Relaxed structures from a DFT study of Pt at the Σ9 (114)[1-10] symmetric tilt grain boundary in bcc Mo

They can include metastable forms and reference structures, such as a clean host or a free molecule. Learned potentials proposed many of the starting structures, and made any amorphous part.

A slab (143 Mo and 1 Pt atoms), relaxed in r2SCAN with the first 20 atoms held:
144
Lattice="8.9117 0 0 0 9.4523 0 0 0 38.85" pbc="T T F"
Mo 3.34 0.533 18.124
Mo 7.796 0.533 18.124
Mo 1.112 5.259 18.124
Mo 5.568 5.259 18.124
Mo 3.34 3.082 18.81
Mo 7.796 3.082 18.81
Mo 1.112 7.808 18.81
Mo 5.568 7.808 18.81
Mo 1.112 3.729 20.151
Mo 5.568 3.729 20.151
Mo 3.34 8.455 20.151
Mo 7.796 8.455 20.151
Mo 1.112 1.107 20.379
Mo 5.568 1.107 20.379
Mo 3.34 5.833 20.379
Mo 7.796 5.833 20.379
Mo 3.34 3.213 21.536
Mo 7.796 3.213 21.536
Mo 1.112 7.939 21.536
Mo 5.568 7.939 21.536
Mo 5.565 1.096 6.48
Mo 3.34 5.786 6.511
Mo 7.792 5.782 6.51
Pt 1.109 1.04 6.606
Mo 5.566 3.564 7.138
Mo 1.111 3.658 7.138
Mo 3.278 8.277 7.14
Mo 7.855 8.277 7.141
Mo 3.444 1.508 7.753
Mo 7.689 1.508 7.753
Mo 1.111 6.223 7.773
Mo 5.566 6.261 7.761
Mo 5.566 8.848 8.45
Mo 3.335 4.154 8.454
Mo 7.799 4.155 8.453
Mo 1.111 8.752 8.532
Mo 1.11 2.078 9.23
Mo 5.566 2.073 9.289
Mo 3.35 6.797 9.295
Mo 7.784 6.797 9.294
Mo 1.11 4.674 10.01
Mo 5.566 4.676 10.011
Mo 3.343 9.416 9.996
Mo 7.788 9.416 9.995
Mo 3.325 2.565 10.742
Mo 7.808 2.565 10.741
Mo 1.11 7.288 10.761
Mo 5.567 7.296 10.753
Mo 1.111 0.456 11.465
Mo 5.567 0.459 11.47
Mo 3.338 5.181 11.479
Mo 7.796 5.181 11.479
Mo 1.111 3.079 12.231
Mo 5.567 3.087 12.245
Mo 3.337 7.818 12.248
Mo 7.797 7.818 12.248
Mo 3.338 0.991 12.96
Mo 7.795 0.992 12.961
Mo 1.111 5.711 12.971
Mo 5.567 5.72 12.963
Mo 3.342 3.625 13.725
Mo 7.792 3.625 13.725
Mo 1.111 8.352 13.725
Mo 5.567 8.358 13.73
Mo 1.112 1.516 14.446
Mo 5.567 1.513 14.447
Mo 3.341 6.241 14.45
Mo 7.794 6.241 14.45
Mo 1.113 4.139 15.2
Mo 5.568 4.139 15.202
Mo 3.34 8.867 15.206
Mo 7.796 8.866 15.205
Mo 3.34 2.02 15.925
Mo 7.797 2.019 15.925
Mo 1.113 6.746 15.93
Mo 5.569 6.743 15.928
Mo 3.34 4.675 16.703
Mo 7.798 4.675 16.703
Mo 1.113 9.402 16.702
Mo 5.569 9.403 16.705
Mo 1.113 2.554 17.426
Mo 5.569 2.556 17.423
Mo 3.34 7.282 17.424
Mo 7.798 7.282 17.425
Mo 3.34 0.647 22.167
Mo 7.796 0.647 22.167
Mo 1.112 5.373 22.167
Mo 5.568 5.373 22.167
Mo 1.113 2.684 22.931
Mo 5.569 2.684 22.932
Mo 3.341 7.41 22.931
Mo 7.797 7.41 22.931
Mo 1.113 0.084 23.63
Mo 5.569 0.084 23.63
Mo 3.341 4.809 23.63
Mo 7.796 4.81 23.63
Mo 3.339 2.155 24.424
Mo 7.795 2.155 24.424
Mo 1.112 6.881 24.423
Mo 5.567 6.881 24.423
Mo 1.112 4.278 25.135
Mo 5.567 4.278 25.135
Mo 3.34 9.004 25.135
Mo 7.795 9.004 25.135
Mo 1.111 1.646 25.885
Mo 5.567 1.646 25.885
Mo 3.339 6.372 25.885
Mo 7.795 6.372 25.885
Mo 3.34 3.756 26.596
Mo 7.795 3.756 26.596
Mo 1.112 8.482 26.596
Mo 5.567 8.482 26.596
Mo 3.339 1.114 27.388
Mo 7.795 1.113 27.388
Mo 1.111 5.84 27.388
Mo 5.567 5.84 27.388
Mo 1.111 3.23 28.105
Mo 5.567 3.23 28.105
Mo 3.339 7.956 28.105
Mo 7.795 7.956 28.105
Mo 1.11 0.617 28.848
Mo 5.566 0.617 28.848
Mo 3.338 5.343 28.848
Mo 7.794 5.343 28.848
Mo 3.339 2.736 29.562
Mo 7.795 2.736 29.562
Mo 1.111 7.462 29.562
Mo 5.567 7.462 29.562
Mo 3.339 0.07 30.402
Mo 7.795 0.07 30.402
Mo 1.111 4.796 30.402
Mo 5.567 4.796 30.402
Mo 1.111 2.155 31.094
Mo 5.567 2.155 31.094
Mo 3.339 6.881 31.094
Mo 7.795 6.881 31.094
Mo 3.338 4.173 31.713
Mo 7.794 4.173 31.713
Mo 1.11 8.899 31.713
Mo 5.566 8.899 31.713
Mo 3.339 1.714 32.356
Mo 7.795 1.714 32.356
Mo 1.111 6.44 32.356
Mo 5.567 6.44 32.356

A slab (144 Mo and 1 Pt atoms), relaxed in r2SCAN with the first 20 atoms held:
145
Lattice="8.9117 0 0 0 9.4523 0 0 0 38.85" pbc="T T F"
Mo 3.34 0.533 18.124
Mo 7.796 0.533 18.124
Mo 1.112 5.259 18.124
Mo 5.568 5.259 18.124
Mo 3.34 3.082 18.81
Mo 7.796 3.082 18.81
Mo 1.112 7.808 18.81
Mo 5.568 7.808 18.81
Mo 1.112 3.729 20.151
Mo 5.568 3.729 20.151
Mo 3.34 8.455 20.151
Mo 7.796 8.455 20.151
Mo 1.112 1.107 20.379
Mo 5.568 1.107 20.379
Mo 3.34 5.833 20.379
Mo 7.796 5.833 20.379
Mo 3.34 3.213 21.536
Mo 7.796 3.213 21.536
Mo 1.112 7.939 21.536
Mo 5.568 7.939 21.536
Pt 3.341 3.105 5.776
Mo 1.145 1.136 6.468
Mo 5.532 1.135 6.469
Mo 3.34 5.733 6.476
Mo 7.796 5.72 6.51
Mo 1.063 3.552 7.109
Mo 5.617 3.552 7.108
Mo 3.339 8.263 7.135
Mo 7.795 8.269 7.126
Mo 7.795 1.513 7.734
Mo 3.338 1.418 7.803
Mo 1.114 6.225 7.761
Mo 5.563 6.225 7.761
Mo 1.099 8.857 8.445
Mo 5.581 8.858 8.446
Mo 3.34 4.146 8.454
Mo 7.796 4.158 8.488
Mo 1.107 2.076 9.29
Mo 5.572 2.077 9.288
Mo 3.34 6.799 9.258
Mo 7.795 6.813 9.281
Mo 1.109 4.684 9.998
Mo 5.57 4.684 9.999
Mo 3.34 9.4 10.024
Mo 7.794 9.414 9.997
Mo 3.339 2.568 10.749
Mo 7.795 2.57 10.748
Mo 1.108 7.302 10.745
Mo 5.571 7.302 10.745
Mo 1.108 0.456 11.468
Mo 5.571 0.456 11.468
Mo 3.34 5.183 11.467
Mo 7.796 5.19 11.489
Mo 3.34 7.816 12.24
Mo 7.795 7.819 12.243
Mo 1.113 3.091 12.251
Mo 5.567 3.091 12.25
Mo 3.339 0.995 12.966
Mo 7.795 0.995 12.961
Mo 1.11 5.717 12.959
Mo 5.568 5.718 12.959
Mo 3.34 3.629 13.726
Mo 7.796 3.628 13.725
Mo 1.112 8.356 13.724
Mo 5.568 8.356 13.724
Mo 1.112 1.518 14.445
Mo 5.568 1.518 14.445
Mo 3.34 6.245 14.448
Mo 7.796 6.246 14.453
Mo 1.113 4.143 15.205
Mo 5.569 4.143 15.205
Mo 3.341 8.868 15.202
Mo 7.796 8.868 15.203
Mo 3.341 2.021 15.928
Mo 7.796 2.021 15.927
Mo 1.114 6.747 15.924
Mo 5.567 6.747 15.924
Mo 3.341 4.677 16.702
Mo 7.797 4.678 16.702
Mo 1.113 9.403 16.704
Mo 5.569 9.403 16.704
Mo 1.113 2.557 17.423
Mo 5.569 2.557 17.423
Mo 3.341 7.282 17.426
Mo 7.797 7.283 17.427
Mo 3.34 0.647 22.167
Mo 7.796 0.647 22.167
Mo 1.112 5.373 22.167
Mo 5.568 5.373 22.167
Mo 1.113 2.684 22.931
Mo 5.569 2.684 22.931
Mo 3.341 7.41 22.932
Mo 7.797 7.41 22.932
Mo 1.113 0.083 23.63
Mo 5.569 0.083 23.63
Mo 3.341 4.81 23.63
Mo 7.796 4.81 23.63
Mo 3.339 2.154 24.423
Mo 7.795 2.155 24.423
Mo 1.111 6.881 24.423
Mo 5.567 6.881 24.423
Mo 1.112 4.278 25.135
Mo 5.567 4.278 25.135
Mo 3.34 9.004 25.135
Mo 7.795 9.004 25.135
Mo 1.111 1.646 25.885
Mo 5.567 1.646 25.885
Mo 3.339 6.372 25.885
Mo 7.795 6.372 25.885
Mo 3.339 3.756 26.596
Mo 7.795 3.756 26.596
Mo 1.111 8.482 26.596
Mo 5.567 8.482 26.596
Mo 3.339 1.113 27.388
Mo 7.795 1.113 27.388
Mo 1.111 5.839 27.388
Mo 5.567 5.839 27.388
Mo 1.111 3.229 28.105
Mo 5.566 3.229 28.105
Mo 3.339 7.956 28.105
Mo 7.794 7.956 28.105
Mo 1.11 0.617 28.847
Mo 5.566 0.617 28.847
Mo 3.338 5.343 28.847
Mo 7.794 5.343 28.847
Mo 3.339 2.735 29.562
Mo 7.795 2.735 29.562
Mo 1.111 7.461 29.562
Mo 5.567 7.461 29.562
Mo 3.339 0.069 30.402
Mo 7.795 0.069 30.402
Mo 1.111 4.795 30.402
Mo 5.567 4.795 30.402
Mo 1.111 2.155 31.094
Mo 5.567 2.155 31.094
Mo 3.339 6.881 31.094
Mo 7.794 6.881 31.094
Mo 3.338 4.172 31.713
Mo 7.793 4.172 31.713
Mo 1.11 8.898 31.713
Mo 5.566 8.898 31.713
Mo 3.339 1.714 32.356
Mo 7.794 1.714 32.356
Mo 1.111 6.44 32.356
Mo 5.567 6.44 32.356

A slab (143 Mo and 1 Pt atoms), relaxed in r2SCAN with the first 20 atoms held:
144
Lattice="8.9117 0 0 0 9.4523 0 0 0 38.85" pbc="T T F"
Mo 3.34 0.533 18.124
Mo 7.796 0.533 18.124
Mo 1.112 5.259 18.124
Mo 5.568 5.259 18.124
Mo 3.34 3.082 18.81
Mo 7.796 3.082 18.81
Mo 1.112 7.808 18.81
Mo 5.568 7.808 18.81
Mo 1.112 3.729 20.151
Mo 5.568 3.729 20.151
Mo 3.34 8.455 20.151
Mo 7.796 8.455 20.151
Mo 1.112 1.107 20.379
Mo 5.568 1.107 20.379
Mo 3.34 5.833 20.379
Mo 7.796 5.833 20.379
Mo 3.34 3.213 21.536
Mo 7.796 3.213 21.536
Mo 1.112 7.939 21.536
Mo 5.568 7.939 21.536
Mo 1.112 1.048 6.496
Mo 5.568 1.048 6.496
Mo 3.34 5.774 6.496
Mo 7.795 5.774 6.496
Mo 1.11 3.507 7.136
Mo 5.566 3.507 7.136
Mo 3.338 8.233 7.136
Mo 7.794 8.233 7.136
Mo 3.338 1.494 7.759
Mo 7.794 1.494 7.759
Mo 1.11 6.22 7.759
Mo 5.566 6.22 7.759
Mo 3.339 4.135 8.453
Mo 7.795 4.135 8.453
Mo 1.111 8.861 8.453
Mo 5.567 8.861 8.453
Mo 1.111 2.074 9.286
Mo 5.567 2.074 9.286
Mo 3.339 6.8 9.286
Mo 7.795 6.8 9.287
Mo 1.11 4.681 10.005
Mo 5.566 4.681 10.005
Mo 3.338 9.407 10.005
Mo 7.794 9.407 10.005
Mo 3.339 2.568 10.749
Mo 7.795 2.568 10.749
Mo 1.111 7.294 10.749
Mo 5.567 7.294 10.749
Mo 1.111 0.454 11.473
Mo 5.567 0.454 11.473
Mo 3.339 5.18 11.473
Mo 7.795 5.18 11.473
Mo 1.111 3.088 12.248
Mo 5.567 3.088 12.247
Mo 3.339 7.814 12.247
Mo 7.795 7.814 12.248
Mo 3.339 0.989 12.961
Mo 7.795 0.989 12.961
Mo 1.111 5.715 12.961
Mo 5.567 5.715 12.961
Mo 3.339 3.627 13.724
Mo 7.795 3.627 13.724
Mo 1.111 8.353 13.724
Mo 5.567 8.353 13.724
Mo 1.111 1.515 14.447
Mo 5.568 1.515 14.447
Mo 3.34 6.242 14.447
Mo 7.795 6.242 14.447
Mo 1.112 4.14 15.204
Mo 5.568 4.14 15.204
Mo 3.34 8.866 15.204
Mo 7.796 8.866 15.204
Mo 3.341 2.018 15.926
Mo 7.796 2.018 15.926
Mo 1.113 6.744 15.926
Mo 5.569 6.744 15.926
Mo 3.341 4.675 16.703
Mo 7.797 4.675 16.703
Mo 1.113 9.401 16.703
Mo 5.569 9.401 16.703
Mo 1.113 2.556 17.424
Mo 5.569 2.556 17.424
Mo 3.341 7.282 17.424
Mo 7.797 7.282 17.425
Mo 3.34 0.645 22.169
Mo 7.796 0.649 22.164
Mo 1.113 5.374 22.165
Mo 5.567 5.373 22.165
Mo 1.114 2.684 22.932
Mo 5.568 2.684 22.932
Mo 3.341 7.408 22.933
Mo 7.797 7.409 22.937
Mo 1.113 0.084 23.625
Mo 5.568 0.083 23.626
Mo 3.341 4.808 23.633
Mo 7.796 4.81 23.629
Mo 3.339 2.155 24.42
Mo 7.795 2.155 24.422
Mo 1.113 6.88 24.424
Mo 5.566 6.88 24.424
Mo 1.11 4.28 25.132
Mo 5.569 4.28 25.131
Mo 3.339 9.006 25.138
Mo 7.795 9.002 25.128
Mo 1.111 1.651 25.886
Mo 5.567 1.651 25.886
Mo 3.339 6.375 25.889
Mo 7.795 6.368 25.902
Mo 3.339 3.757 26.608
Mo 7.794 3.761 26.595
Mo 1.112 8.483 26.591
Mo 5.566 8.483 26.592
Mo 3.338 1.116 27.384
Mo 7.794 1.109 27.369
Mo 1.11 5.838 27.394
Mo 5.568 5.838 27.393
Mo 1.104 3.232 28.105
Mo 5.573 3.233 28.106
Mo 7.794 7.948 28.103
Mo 3.339 7.955 28.116
Mo 1.122 0.622 28.848
Mo 5.553 0.623 28.848
Mo 3.338 5.351 28.849
Mo 7.793 5.322 28.877
Mo 7.794 2.699 29.527
Mo 3.338 2.737 29.575
Mo 1.116 7.466 29.567
Mo 5.56 7.466 29.567
Mo 7.794 0.069 30.346
Mo 3.338 0.093 30.404
Mo 1.144 4.841 30.396
Mo 5.532 4.841 30.396
Mo 1.066 2.17 31.092
Mo 5.61 2.169 31.092
Mo 3.338 6.904 31.136
Mo 7.794 6.915 31.085
Mo 3.338 4.168 31.677
Pt 7.794 4.168 31.728
Mo 1.079 8.938 31.727
Mo 5.595 8.939 31.726
Mo 3.337 1.693 32.339
Mo 1.057 6.415 32.345
Mo 5.617 6.417 32.346
Mo 7.794 1.428 32.359
